Relaxed structures from a DFT study of gaseous NiO; name: nickel monoxide

They can include metastable forms and fragments. An ion may have rearranged or come apart. Learned potentials proposed many of the starting structures.

The neutral form of NiO (1 Ni and 1 O atoms, triplet), relaxed in ωB97X-D3(BJ):
2
pbc="F F F"
Ni 0.314 0.723 0.171
O -0.314 -0.723 -0.171

The cation of NiO (1 Ni and 1 O atoms, charge +1, quartet), relaxed in ωB97X-D3(BJ):
2
pbc="F F F"
Ni 0.321 0.734 0.173
O -0.321 -0.734 -0.173

The anion of NiO (1 Ni and 1 O atoms, charge -1, quartet), relaxed in ωB97X-D3(BJ):
2
pbc="F F F"
Ni 0.332 0.739 0.173
O -0.332 -0.739 -0.173
